Relaxed surfaces of NbO2 (I41/a)

Miller indices refer to the conventional cell with roughly a = 13.7 Å, c = 6.0 Å. A slab's termination, or an adsorbate's site, needn't be the most stable one. Unless it was free, the lattice is the bulk crystal's, which may come from another functional.

A (100) slab (32 Nb and 64 O atoms), relaxed in r2SCAN:
96
Lattice="5.9376 0 0 0 13.7129 0 0 0 28.1254" pbc="T T F"
O 2.936 1.731 7.46
O 5.86 1.726 7.462
O 0.078 8.582 7.462
O 3.002 8.587 7.46
Nb 1.408 1.593 8.569
Nb 4.53 8.449 8.569
Nb 4.365 1.883 8.697
O 1.468 3.716 8.664
O 4.476 3.866 8.685
O 4.463 6.463 8.696
O 1.467 6.611 8.702
Nb 1.573 8.74 8.697
O 4.47 10.572 8.664
O 1.462 10.722 8.685
O 1.474 13.32 8.696
O 4.47 13.468 8.702
Nb 2.832 5.16 9.049
Nb 3.106 12.016 9.049
Nb 0.134 5.163 9.19
Nb 5.803 12.019 9.19
O 2.931 1.735 10.112
O 5.923 1.753 10.085
O 0.015 8.61 10.085
O 3.006 8.591 10.112
O 3.005 5.13 10.899
O 2.933 11.987 10.899
O 0.019 5.139 11.017
O 5.919 11.995 11.017
Nb 0.156 1.716 12.095
Nb 5.782 8.572 12.095
O 1.441 0.168 12.244
O 4.457 0.334 12.209
O 4.455 3.09 12.227
O 4.497 7.024 12.244
O 1.481 7.191 12.209
O 1.482 9.946 12.227
Nb 2.827 1.711 12.252
O 1.452 3.27 12.264
Nb 3.11 8.568 12.252
O 4.486 10.126 12.264
Nb 4.335 5.029 12.507
Nb 1.661 5.252 12.503
Nb 1.603 11.885 12.507
Nb 4.276 12.108 12.503
O 0.033 5.151 13.882
O 5.905 12.007 13.882
O 3.008 5.127 14.02
O 2.93 11.984 14.02
O 5.899 1.729 14.105
O 0.039 8.585 14.105
O 2.936 1.706 14.243
O 3.001 8.562 14.243
Nb 1.308 1.605 15.623
Nb 4.571 1.828 15.618
Nb 4.63 8.461 15.623
Nb 1.366 8.684 15.618
O 1.517 3.587 15.862
O 4.451 3.767 15.899
Nb 0.142 5.145 15.874
O 4.45 6.522 15.916
O 1.528 6.689 15.882
O 4.421 10.443 15.862
O 1.486 10.623 15.899
Nb 5.796 12.002 15.874
O 1.488 13.379 15.916
O 4.409 13.545 15.882
Nb 2.813 5.141 16.03
Nb 3.124 11.997 16.03
O 2.95 1.718 17.109
O 2.988 8.574 17.109
O 5.901 1.726 17.226
O 0.036 8.583 17.226
O 0.037 5.122 18.014
O 2.984 5.103 18.04
O 2.954 11.959 18.04
O 5.9 11.978 18.014
Nb 2.834 1.694 18.936
Nb 3.103 8.55 18.936
Nb 0.137 1.697 19.077
Nb 5.8 8.553 19.077
O 1.502 0.245 19.424
O 4.443 0.393 19.43
O 4.431 2.991 19.441
Nb 4.542 4.973 19.429
O 4.436 7.102 19.424
O 1.494 7.25 19.43
O 1.507 9.847 19.441
Nb 1.396 11.83 19.429
O 1.501 3.14 19.461
O 4.436 9.997 19.461
Nb 1.561 5.264 19.556
Nb 4.376 12.12 19.556
O 0.033 5.126 20.666
O 3.047 5.131 20.663
O 2.891 11.987 20.663
O 5.904 11.982 20.666

A (100) slab (32 Nb and 64 O atoms), relaxed in r2SCAN:
96
Lattice="5.9376 0 0 0 13.7129 0 0 0 28.1342" pbc="T T F"
O 2.979 5.137 7.465
O 5.917 5.139 7.479
O 0.02 11.995 7.479
O 2.959 11.993 7.465
Nb 1.487 5.278 8.599
Nb 4.451 12.135 8.599
O 1.499 0.259 8.701
O 4.443 0.405 8.707
O 4.444 2.998 8.692
O 1.501 3.151 8.677
Nb 4.436 4.982 8.685
O 4.438 7.115 8.701
O 1.495 7.262 8.707
O 1.494 9.855 8.692
O 4.436 10.007 8.677
Nb 1.501 11.838 8.685
Nb 0.143 1.705 9.06
Nb 5.794 8.562 9.06
Nb 2.836 1.706 9.198
Nb 3.101 8.563 9.198
O 0.01 5.116 10.102
O 2.963 5.131 10.113
O 2.975 11.987 10.113
O 5.927 11.973 10.102
O 5.91 1.73 10.914
O 0.027 8.586 10.914
O 2.954 1.72 11.028
O 2.984 8.577 11.028
Nb 0.181 5.151 12.114
Nb 5.757 12.007 12.114
O 4.454 3.769 12.228
Nb 2.845 5.149 12.233
O 4.463 6.531 12.228
O 1.483 10.626 12.228
Nb 3.092 12.005 12.233
O 1.475 13.387 12.228
O 1.535 3.595 12.282
O 1.528 6.696 12.263
O 4.403 10.451 12.282
O 4.409 13.552 12.263
Nb 1.327 1.609 12.513
Nb 4.569 1.84 12.516
Nb 4.61 8.466 12.513
Nb 1.369 8.697 12.516
O 2.949 1.71 13.878
O 2.989 8.566 13.878
O 5.901 1.74 14.028
O 0.037 8.596 14.028
O 5.901 5.117 14.106
O 0.037 11.973 14.106
O 2.949 5.147 14.256
O 2.989 12.003 14.256
Nb 4.569 5.016 15.618
Nb 1.327 5.247 15.621
Nb 1.369 11.873 15.618
Nb 4.61 12.104 15.621
O 1.528 0.161 15.871
O 4.463 0.325 15.906
Nb 2.845 1.708 15.902
O 4.454 3.087 15.906
O 1.535 3.262 15.852
O 4.409 7.017 15.871
O 1.475 7.182 15.906
Nb 3.092 8.564 15.902
O 1.483 9.944 15.906
O 4.403 10.118 15.852
Nb 0.181 1.706 16.02
Nb 5.757 8.562 16.02
O 2.954 5.136 17.106
O 2.984 11.992 17.106
O 5.91 5.127 17.221
O 0.027 11.983 17.221
O 0.01 1.74 18.032
O 2.963 1.726 18.022
O 2.975 8.582 18.022
O 5.927 8.597 18.032
Nb 2.836 5.15 18.936
Nb 3.101 12.007 18.936
Nb 0.143 5.151 19.074
Nb 5.794 12.008 19.074
Nb 4.436 1.875 19.45
O 4.444 3.858 19.442
O 4.443 6.451 19.427
O 1.499 6.598 19.433
Nb 1.501 8.731 19.45
O 1.494 10.715 19.442
O 1.495 13.308 19.427
O 4.438 13.454 19.433
Nb 1.487 1.578 19.536
O 1.501 3.706 19.457
Nb 4.451 8.435 19.536
O 4.436 10.562 19.457
O 2.979 1.72 20.669
O 5.917 1.718 20.655
O 0.02 8.574 20.655
O 2.959 8.576 20.669

A (110) slab (32 Nb and 64 O atoms), relaxed in r2SCAN with the first 56 atoms held:
96
Lattice="5.9376 0 0 2.9688 9.6965 0 0 0 33.923" pbc="T T F"
O 5.943 1.453 11.862
O 2.968 6.296 11.874
O 2.933 1.344 11.988
O 5.971 6.189 11.978
O 4.489 3.758 12.242
O 7.455 8.616 12.238
O 4.453 8.72 12.346
O 1.479 3.884 12.351
Nb 5.779 0.104 13.217
Nb 3.146 4.949 13.222
Nb 5.779 4.744 13.427
Nb 6.114 9.595 13.422
O 1.479 0.964 14.293
O 7.422 5.825 14.298
O 4.489 1.09 14.402
O 4.486 5.929 14.406
O 2.933 3.504 14.656
O 3.002 8.356 14.666
O 5.943 3.395 14.782
O 5.937 8.248 14.77
Nb 1.643 2.319 15.642
Nb 7.599 7.172 15.645
Nb 4.276 2.525 15.847
Nb 4.295 7.378 15.85
O 5.938 1.448 16.723
O 5.932 6.302 16.71
O 2.936 1.34 16.827
O 3.005 6.192 16.837
O 1.451 3.768 17.086
O 7.386 8.606 17.09
O 4.454 3.872 17.194
O 4.459 8.732 17.2
Nb 5.761 0.101 18.07
Nb 6.096 4.952 18.065
Nb 2.792 4.747 18.271
Nb 6.096 9.592 18.275
O 1.485 0.976 19.146
O 4.459 5.812 19.141
O 4.42 1.081 19.254
O 7.386 5.939 19.25
O 5.905 3.508 19.514
O 3.005 8.352 19.504
O 2.969 3.4 19.618
O 5.932 8.243 19.63
Nb 1.308 2.324 20.493
Nb 4.295 7.167 20.49
Nb 4.612 2.529 20.698
Nb 7.599 7.373 20.695
O 2.974 1.453 21.558
O 5.937 6.296 21.571
O 5.902 1.344 21.685
O 3.002 6.189 21.675
O 1.52 3.758 21.938
O 4.486 8.616 21.935
O 4.448 3.884 22.048
O 7.422 8.72 22.043
O 4.555 4.645 7.344
O 1.406 4.464 7.43
O 4.51 9.416 7.407
O 7.356 9.266 7.504
Nb 2.983 4.875 8.335
Nb 2.98 9.625 8.479
Nb 2.942 0.363 8.721
Nb 5.917 5.128 8.777
O 4.632 1.353 9.143
O 7.579 6.185 9.148
O 1.249 1.269 9.372
O 4.237 6.101 9.371
O 2.974 3.593 9.713
O 5.943 3.7 9.913
O 2.986 8.399 9.876
O 5.956 8.6 9.859
Nb 4.267 2.39 10.831
Nb 7.24 7.249 10.826
Nb 1.665 2.515 10.947
Nb 4.636 7.355 10.953
Nb 2.795 0.089 22.964
Nb 6.121 4.93 22.965
Nb 2.785 4.819 23.096
Nb 3.16 9.671 23.085
O 4.463 1.126 24.035
O 4.451 6.126 24.006
O 1.492 1.326 24.054
O 7.413 6.017 24.207
O 5.694 3.685 24.531
O 6.162 8.531 24.552
O 3.142 3.775 24.788
O 2.822 8.614 24.763
Nb 4.484 7.554 25.141
Nb 1.452 2.782 25.198
Nb 4.46 2.349 25.435
Nb 7.413 7.303 25.582
O 2.901 1.964 26.4
O 5.993 2.165 26.516
O 3.053 6.908 26.492
O 5.843 7.056 26.571

A (110) slab (32 Nb and 64 O atoms), relaxed in r2SCAN:
96
Lattice="5.9376 0 0 2.9688 9.6965 0 0 0 36.334" pbc="T T F"
O 5.958 7.471 7.151
O 2.943 8.197 7.503
Nb 4.54 7.579 8.441
Nb 7.317 7.637 8.516
O 2.935 6.453 9.28
O 5.907 6.547 9.577
O 4.424 9.202 9.598
O 7.389 9.202 9.73
O 1.348 4.099 9.938
O 4.53 4.114 9.931
Nb 2.934 4.843 10.509
Nb 2.823 0.094 10.998
Nb 5.891 5.087 11.135
Nb 3.046 9.651 11.07
O 4.458 1.16 11.733
O 1.39 1.324 11.721
O 7.588 5.899 11.737
O 4.219 5.92 11.775
O 2.944 3.572 12.173
O 5.913 8.369 12.15
O 2.955 8.298 12.278
O 5.887 3.617 12.389
Nb 4.255 2.498 13.255
Nb 7.197 7.12 13.257
Nb 4.62 7.181 13.335
Nb 1.609 2.642 13.393
O 5.957 1.439 14.139
O 2.89 1.356 14.297
O 2.921 6.23 14.299
O 5.981 6.125 14.48
O 7.39 8.659 14.546
O 4.521 3.742 14.741
O 4.487 8.677 14.681
O 1.463 3.891 14.804
Nb 5.806 0.079 15.517
Nb 3.129 4.95 15.727
Nb 6.078 9.625 15.77
Nb 5.787 4.77 15.936
O 1.441 0.947 16.633
O 4.564 1.122 16.714
O 7.431 5.842 16.795
O 4.472 5.974 16.875
O 2.979 8.391 17.043
O 2.891 3.463 17.072
O 5.987 3.369 17.237
O 5.943 8.316 17.178
Nb 1.646 2.247 18.061
Nb 7.585 7.259 18.118
Nb 4.29 2.437 18.216
Nb 4.292 7.45 18.273
O 5.888 6.328 19.097
O 5.932 1.381 19.156
O 2.959 1.306 19.291
O 3.046 6.234 19.262
O 1.466 3.722 19.459
O 4.444 3.855 19.539
O 7.312 8.575 19.62
O 4.496 8.749 19.701
Nb 6.088 4.926 20.398
Nb 5.798 0.072 20.564
Nb 2.808 4.747 20.607
Nb 6.069 9.617 20.817
O 4.474 5.806 21.53
O 7.354 5.954 21.593
O 1.451 1.019 21.653
O 4.486 1.037 21.788
O 5.894 3.571 21.854
O 3.017 3.466 22.035
O 3.048 8.341 22.037
O 5.918 8.258 22.195
Nb 4.329 7.055 22.941
Nb 1.317 2.516 22.999
Nb 4.678 2.577 23.077
Nb 7.62 7.198 23.079
O 5.988 6.08 23.944
O 2.983 1.399 24.056
O 5.962 1.328 24.184
O 2.993 6.124 24.161
O 1.719 3.777 24.559
O 4.287 3.798 24.597
O 4.547 8.373 24.613
O 7.417 8.537 24.601
Nb 5.984 4.609 25.199
Nb 2.892 0.045 25.264
Nb 3.114 9.602 25.335
Nb 3.004 4.854 25.825
O 4.59 5.597 26.396
O 7.345 5.582 26.403
O 4.486 0.495 26.604
O 1.513 0.495 26.736
O 5.968 3.15 26.757
O 3.003 3.244 27.054
Nb 4.558 2.06 27.818
Nb 1.397 2.118 27.893
O 2.995 1.5 28.831
O 5.917 2.225 29.183

A (100) slab (48 Nb and 96 O atoms), relaxed in r2SCAN with the first 56 atoms held:
144
Lattice="5.9376 0 0 0 13.7129 0 0 0 34.9819" pbc="T T F"
O 0 5.143 13.729
O 0 11.999 13.729
O 3.002 5.14 13.879
O 2.936 11.996 13.879
O 5.905 1.716 14.246
O 0.033 8.573 14.246
O 2.969 1.714 14.396
O 2.968 8.57 14.396
Nb 0.177 5.143 15.634
Nb 5.761 11.999 15.634
Nb 1.308 1.572 15.776
Nb 4.612 1.862 15.776
O 1.52 3.608 15.784
O 4.448 3.774 15.772
O 4.453 6.523 15.776
O 1.517 6.673 15.779
Nb 4.63 8.428 15.776
Nb 1.326 8.719 15.776
O 4.417 10.464 15.784
O 1.49 10.631 15.772
O 1.485 13.379 15.776
O 4.42 13.529 15.779
Nb 2.81 5.143 15.925
Nb 3.127 12 15.925
O 2.974 1.709 17.145
O 2.963 8.566 17.145
O 5.902 1.721 17.312
O 0.036 8.578 17.312
O 5.902 5.135 17.67
O 0.036 11.991 17.67
O 2.974 5.147 17.837
O 2.963 12.003 17.837
Nb 2.81 1.713 19.057
Nb 3.127 8.57 19.057
O 1.517 0.184 19.203
O 4.453 0.334 19.205
O 4.448 3.082 19.21
O 1.52 3.249 19.198
Nb 4.612 4.994 19.206
Nb 1.308 5.285 19.205
O 4.42 7.04 19.203
O 1.485 7.19 19.205
O 1.49 9.939 19.21
O 4.417 10.105 19.198
Nb 1.326 11.851 19.206
Nb 4.63 12.141 19.205
Nb 0.177 1.714 19.347
Nb 5.761 8.57 19.347
O 2.969 5.143 20.585
O 2.968 11.999 20.585
O 5.905 5.14 20.735
O 0.033 11.996 20.735
O 3.002 1.716 21.103
O 2.936 8.573 21.103
O 0 1.714 21.253
O 0 8.57 21.253
O 2.945 1.721 7.52
O 5.851 1.72 7.526
O 0.086 8.576 7.526
O 2.993 8.577 7.52
Nb 1.4 1.585 8.613
O 1.454 3.701 8.62
O 4.463 6.449 8.648
Nb 4.537 8.441 8.613
O 4.483 10.557 8.62
O 1.474 13.305 8.648
O 4.473 3.851 8.669
O 1.457 6.616 8.676
O 1.465 10.707 8.669
O 4.481 13.473 8.676
Nb 4.348 1.871 8.789
Nb 1.59 8.728 8.789
Nb 2.82 5.151 8.94
Nb 3.118 12.008 8.94
Nb 0.128 5.154 9.122
Nb 5.81 12.011 9.122
O 0.002 1.735 10.153
O 2.923 1.725 10.154
O 3.014 8.581 10.154
O 5.936 8.592 10.153
O 2.978 5.125 10.796
O 2.959 11.981 10.796
O 0.013 5.137 10.949
O 5.925 11.993 10.949
O 1.446 0.173 12.231
O 4.457 0.355 12.25
Nb 0.159 1.71 12.207
O 4.457 3.063 12.25
O 4.492 7.029 12.231
O 1.48 7.211 12.25
Nb 5.779 8.566 12.207
O 1.481 9.92 12.25
O 1.447 3.256 12.26
O 4.49 10.113 12.26
Nb 4.299 5.024 12.375
Nb 1.661 5.252 12.387
Nb 1.639 11.881 12.375
Nb 4.276 12.108 12.387
Nb 2.835 1.711 12.455
Nb 3.103 8.567 12.455
Nb 2.835 5.146 22.527
Nb 3.103 12.002 22.527
Nb 1.661 1.604 22.595
Nb 4.299 1.832 22.607
Nb 4.276 8.461 22.595
Nb 1.639 8.689 22.607
O 1.447 3.6 22.722
O 4.457 3.793 22.732
O 4.457 6.501 22.732
O 4.49 10.457 22.722
O 1.481 10.65 22.732
O 1.48 13.358 22.732
Nb 0.159 5.147 22.775
O 1.446 6.684 22.751
Nb 5.779 12.003 22.775
O 4.492 13.54 22.751
O 0.013 1.72 24.033
O 5.925 8.576 24.033
O 2.978 1.732 24.185
O 2.959 8.588 24.185
O 0.002 5.121 24.829
O 2.923 5.132 24.828
O 3.014 11.988 24.828
O 5.936 11.978 24.829
Nb 0.128 1.702 25.86
Nb 5.81 8.558 25.86
Nb 2.82 1.705 26.042
Nb 3.118 8.562 26.042
Nb 4.348 4.985 26.192
Nb 1.59 11.842 26.192
O 1.457 0.24 26.306
O 4.463 0.408 26.333
O 4.473 3.006 26.313
O 4.481 7.097 26.306
O 1.474 7.264 26.333
O 1.465 9.862 26.313
O 1.454 3.155 26.362
Nb 1.4 5.271 26.369
O 4.483 10.012 26.362
Nb 4.537 12.128 26.369
O 2.945 5.135 27.462
O 5.851 5.136 27.456
O 0.086 11.993 27.456
O 2.993 11.992 27.462

A (100) slab (48 Nb and 96 O atoms), relaxed in r2SCAN with the first 56 atoms held:
144
Lattice="5.9376 0 0 0 13.7129 0 0 0 34.9906" pbc="T T F"
O 2.974 1.709 13.721
O 2.963 8.566 13.721
O 5.902 1.721 13.888
O 0.036 8.578 13.888
O 5.902 5.135 14.246
O 0.036 11.991 14.246
O 2.974 5.147 14.413
O 2.963 12.003 14.413
Nb 2.81 1.713 15.633
Nb 3.127 8.57 15.633
O 1.517 0.184 15.779
O 4.453 0.334 15.782
O 4.448 3.082 15.786
O 1.52 3.249 15.774
Nb 4.612 4.994 15.782
Nb 1.308 5.285 15.782
O 4.42 7.04 15.779
O 1.485 7.19 15.782
O 1.49 9.939 15.786
O 4.417 10.105 15.774
Nb 1.326 11.851 15.782
Nb 4.63 12.141 15.782
Nb 0.177 1.714 15.924
Nb 5.761 8.57 15.924
O 2.969 5.143 17.162
O 2.968 11.999 17.162
O 5.905 5.14 17.312
O 0.033 11.996 17.312
O 3.002 1.716 17.679
O 2.936 8.573 17.679
O 0 1.714 17.829
O 0 8.57 17.829
Nb 2.792 5.143 19.067
Nb 3.146 11.999 19.067
Nb 1.661 1.572 19.209
Nb 4.295 1.862 19.209
O 1.448 3.608 19.217
O 4.459 3.774 19.205
O 4.454 6.523 19.209
O 1.451 6.673 19.212
Nb 4.276 8.428 19.209
Nb 1.643 8.719 19.209
O 4.489 10.464 19.217
O 1.479 10.631 19.205
O 1.484 13.379 19.209
O 4.486 13.529 19.212
Nb 0.158 5.143 19.357
Nb 5.779 12 19.357
O 5.932 1.709 20.577
O 0.006 8.566 20.577
O 3.005 1.721 20.744
O 2.933 8.578 20.744
O 3.005 5.135 21.103
O 2.933 11.991 21.103
O 5.932 5.147 21.27
O 0.006 12.003 21.27
O 2.989 5.134 7.529
O 2.949 11.991 7.529
O 5.902 5.141 7.553
O 0.036 11.998 7.553
O 1.511 3.157 8.625
Nb 1.48 5.275 8.642
O 4.427 10.013 8.625
Nb 4.458 12.132 8.642
O 1.504 0.245 8.675
O 4.441 0.41 8.663
O 4.452 3.001 8.674
O 4.433 7.102 8.675
O 1.497 7.266 8.663
O 1.486 9.858 8.674
Nb 4.415 4.983 8.79
Nb 1.523 11.84 8.79
Nb 0.154 1.703 8.941
Nb 5.783 8.56 8.941
Nb 2.842 1.707 9.124
Nb 3.096 8.563 9.124
O 0.034 5.118 10.181
O 2.958 5.133 10.157
O 2.979 11.989 10.157
O 5.903 11.975 10.181
O 5.935 1.733 10.807
O 0.003 8.59 10.807
O 2.956 1.723 10.952
O 2.982 8.579 10.952
Nb 0.176 5.152 12.233
Nb 5.762 12.008 12.233
O 1.564 3.601 12.296
O 4.445 3.791 12.257
O 4.453 6.51 12.267
O 1.558 6.689 12.257
O 4.374 10.457 12.296
O 1.493 10.647 12.257
O 1.485 13.367 12.267
O 4.38 13.545 12.257
Nb 1.318 1.609 12.389
Nb 4.606 1.838 12.377
Nb 4.619 8.465 12.389
Nb 1.332 8.695 12.377
Nb 2.848 5.148 12.455
Nb 3.09 12.005 12.455
Nb 0.121 1.708 22.536
Nb 5.817 8.564 22.536
Nb 4.3 5.018 22.614
Nb 1.65 5.248 22.601
Nb 1.637 11.874 22.614
Nb 4.287 12.104 22.601
O 1.411 0.168 22.734
O 4.454 0.346 22.724
O 4.462 3.066 22.734
O 1.405 3.256 22.695
O 4.527 7.024 22.734
O 1.484 7.203 22.724
O 1.476 9.922 22.734
O 4.532 10.112 22.695
Nb 2.793 1.705 22.758
Nb 3.145 8.561 22.758
O 0.013 5.134 24.038
O 5.925 11.99 24.038
O 2.972 5.123 24.184
O 2.966 11.98 24.184
O 0.01 1.723 24.833
O 2.935 1.738 24.809
O 3.003 8.595 24.809
O 5.927 8.58 24.833
Nb 0.127 5.15 25.866
Nb 5.81 12.006 25.866
Nb 2.815 5.153 26.049
Nb 3.123 12.009 26.049
Nb 4.492 1.873 26.201
Nb 1.446 8.73 26.201
Nb 1.489 1.581 26.348
O 4.455 3.855 26.316
O 4.466 6.447 26.328
O 1.465 6.611 26.316
Nb 4.449 8.438 26.348
O 1.483 10.712 26.316
O 1.472 13.303 26.328
O 4.473 13.468 26.316
O 1.458 3.7 26.365
O 4.48 10.556 26.365
O 3.004 1.715 27.437
O 2.933 8.572 27.437
O 5.918 1.722 27.461
O 0.02 8.579 27.461

A (100) slab with H added as an adsorbate (1 H, 32 Nb and 64 O atoms), relaxed in r2SCAN with the first 72 atoms held:
97
Lattice="5.9899 0 0 0 13.7282 0 0 0 28.1546" pbc="T T F"
O 2.954 1.722 6.261
O 5.908 1.716 6.263
O 0.082 8.58 6.263
O 3.036 8.586 6.261
Nb 1.41 1.583 7.36
Nb 4.58 8.447 7.36
Nb 4.392 1.872 7.485
O 1.479 3.709 7.452
O 4.516 3.858 7.477
O 4.501 6.457 7.481
O 1.479 6.605 7.483
Nb 1.598 8.736 7.485
O 4.511 10.573 7.452
O 1.474 10.722 7.477
O 1.489 13.321 7.481
O 4.511 13.469 7.483
Nb 2.852 5.154 7.817
Nb 3.138 12.018 7.817
Nb 0.137 5.157 7.966
Nb 5.852 12.022 7.966
O 2.957 1.725 8.899
O 5.972 1.742 8.872
O 0.018 8.607 8.872
O 3.033 8.589 8.899
O 3.027 5.131 9.67
O 2.963 11.995 9.67
O 0.022 5.141 9.793
O 5.968 12.005 9.793
Nb 0.163 1.711 10.873
Nb 5.826 8.576 10.873
O 1.453 0.165 11.014
O 4.495 0.332 10.991
Nb 2.853 1.708 11.036
O 4.494 3.084 10.994
O 1.464 3.265 11.03
O 4.537 7.029 11.014
O 1.495 7.196 10.991
Nb 3.137 8.572 11.036
O 1.495 9.948 10.994
O 4.526 10.129 11.03
Nb 4.366 5.025 11.266
Nb 1.682 5.254 11.267
Nb 1.624 11.889 11.266
Nb 4.307 12.118 11.267
O 0.031 5.15 12.635
O 5.959 12.014 12.635
O 3.042 5.128 12.779
O 2.948 11.992 12.779
O 5.943 1.736 12.876
O 0.047 8.6 12.876
O 2.964 1.715 13.02
O 3.026 8.579 13.02
Nb 1.312 1.61 14.388
Nb 4.619 1.839 14.389
Nb 4.677 8.474 14.388
Nb 1.371 8.703 14.389
O 1.531 3.6 14.624
Nb 0.142 5.156 14.619
O 1.542 6.699 14.64
O 4.459 10.464 14.624
Nb 5.848 12.021 14.619
O 4.448 13.563 14.64
O 4.49 3.78 14.661
O 4.49 6.532 14.664
O 1.5 10.644 14.661
O 1.5 13.396 14.664
Nb 2.832 5.153 14.781
Nb 3.158 12.017 14.781
O 2.973 1.723 15.862
O 3.017 8.587 15.862
O 5.957 1.733 15.984
O 0.032 8.597 15.984
O 0.076 5.169 16.729
O 0.001 11.953 16.748
O 3.045 5.175 16.768
O 3.016 11.931 16.77
Nb 2.948 1.699 17.681
Nb 3.156 8.556 17.69
Nb 5.869 8.561 17.837
Nb 0.31 1.693 17.959
O 4.487 3.057 18.033
O 1.611 0.198 18.134
O 4.517 0.355 18.062
O 1.609 3.194 18.148
Nb 4.672 4.96 18.143
O 4.502 7.123 18.185
O 1.524 7.265 18.186
O 1.538 9.844 18.192
O 4.497 9.986 18.222
Nb 1.49 11.831 18.186
Nb 1.667 5.28 18.294
Nb 4.502 12.161 18.25
O 0.097 5.125 19.37
O 3.148 5.145 19.378
O 0.018 11.99 19.377
O 3 11.982 19.365
H 5.903 1.784 19.723

A (100) slab with H added as an adsorbate (1 H, 32 Nb and 64 O atoms), relaxed in r2SCAN with the first 72 atoms held:
97
Lattice="5.9899 0 0 0 13.7282 0 0 0 28.1546" pbc="T T F"
O 2.954 1.722 6.261
O 5.908 1.716 6.263
O 0.082 8.58 6.263
O 3.036 8.586 6.261
Nb 1.41 1.583 7.36
Nb 4.58 8.447 7.36
Nb 4.392 1.872 7.485
O 1.479 3.709 7.452
O 4.516 3.858 7.477
O 4.501 6.457 7.481
O 1.479 6.605 7.483
Nb 1.598 8.736 7.485
O 4.511 10.573 7.452
O 1.474 10.722 7.477
O 1.489 13.321 7.481
O 4.511 13.469 7.483
Nb 2.852 5.154 7.817
Nb 3.138 12.018 7.817
Nb 0.137 5.157 7.966
Nb 5.852 12.022 7.966
O 2.957 1.725 8.899
O 5.972 1.742 8.872
O 0.018 8.607 8.872
O 3.033 8.589 8.899
O 3.027 5.131 9.67
O 2.963 11.995 9.67
O 0.022 5.141 9.793
O 5.968 12.005 9.793
Nb 0.163 1.711 10.873
Nb 5.826 8.576 10.873
O 1.453 0.165 11.014
O 4.495 0.332 10.991
Nb 2.853 1.708 11.036
O 4.494 3.084 10.994
O 1.464 3.265 11.03
O 4.537 7.029 11.014
O 1.495 7.196 10.991
Nb 3.137 8.572 11.036
O 1.495 9.948 10.994
O 4.526 10.129 11.03
Nb 4.366 5.025 11.266
Nb 1.682 5.254 11.267
Nb 1.624 11.889 11.266
Nb 4.307 12.118 11.267
O 0.031 5.15 12.635
O 5.959 12.014 12.635
O 3.042 5.128 12.779
O 2.948 11.992 12.779
O 5.943 1.736 12.876
O 0.047 8.6 12.876
O 2.964 1.715 13.02
O 3.026 8.579 13.02
Nb 1.312 1.61 14.388
Nb 4.619 1.839 14.389
Nb 4.677 8.474 14.388
Nb 1.371 8.703 14.389
O 1.531 3.6 14.624
Nb 0.142 5.156 14.619
O 1.542 6.699 14.64
O 4.459 10.464 14.624
Nb 5.848 12.021 14.619
O 4.448 13.563 14.64
O 4.49 3.78 14.661
O 4.49 6.532 14.664
O 1.5 10.644 14.661
O 1.5 13.396 14.664
Nb 2.832 5.153 14.781
Nb 3.158 12.017 14.781
O 2.973 1.723 15.862
O 3.017 8.587 15.862
O 5.957 1.733 15.984
O 0.032 8.597 15.984
O 0.112 5.062 16.708
O 0.091 12.098 16.713
O 2.978 5.029 16.762
O 2.953 12.112 16.756
Nb 2.867 1.722 17.691
Nb 3.212 8.58 17.703
Nb 0.138 1.722 17.841
O 4.479 6.999 17.755
O 4.473 10.166 17.769
Nb 5.863 8.585 17.931
O 4.453 0.413 18.119
O 4.46 3.02 18.141
Nb 4.659 5.038 18.084
Nb 4.629 12.128 18.094
O 1.528 7.265 18.174
O 1.525 9.901 18.179
O 1.509 0.309 18.27
O 1.509 3.14 18.265
Nb 1.647 5.29 18.296
Nb 1.614 11.874 18.265
O 3.106 11.986 19.35
O 0.055 5.18 19.352
O 3.145 5.19 19.356
H 4.696 8.572 19.445
O 0.037 11.991 19.352
